Relaxed structures: Fm-3m CoSi2(111) on P63/mmc Pr(0001)

1 cell of CoSi2(111) on 1 of Pr(0001), with [01-1] along [11-20]; the film is strained by −0.7% and −0.7% in the plane and +0.7% along its normal. The learned potential PET-MAD placed the film on the substrate, for up to three pairs of terminations. DFT then relaxed up to 6 Å on each side of the interface, with the rest of the substrate held and the rest of the film rigid, and the same atoms of each slab alone.

The interface (4 Co, 4 Pr and 8 Si atoms), relaxed in r2SCAN+rVV10:
16
Lattice="3.7272 0 0 -1.8636 3.2278 0 0 0 34.56" pbc="T T F"
Pr 0.005 2.146 6.614
Pr -1.854 3.219 9.4
Pr 0.033 2.041 12.534
Pr 1.875 0.925 15.744
Si 0.006 1.999 17.786
Co 1.869 3.076 18.373
Si 1.869 0.923 19.201
Si 1.878 3.068 20.691
Co 1.88 0.915 21.47
Si 0.015 1.992 22.244
Si 1.877 0.913 23.766
Co 0.012 1.986 24.55
Si 1.877 3.065 25.337
Si 0.014 1.988 26.846
Co 1.879 3.063 27.641
Si 1.876 0.912 28.268

The strained slab of Fm-3m CoSi2(111) alone (4 Co and 8 Si atoms), relaxed in r2SCAN+rVV10:
12
Lattice="3.7272 0 0 -1.8636 3.2278 0 0 0 24" pbc="T T F"
Si -0.583 1.594 6.731
Co 1.286 2.667 7.4
Si 1.288 0.514 8.167
Si 1.289 2.666 9.688
Co 1.295 0.511 10.47
Si -0.565 1.584 11.223
Si 1.265 0.528 12.755
Co -0.6 1.601 13.539
Si 1.265 2.681 14.326
Si -0.598 1.603 15.835
Co 1.266 2.678 16.631
Si 1.263 0.527 17.258
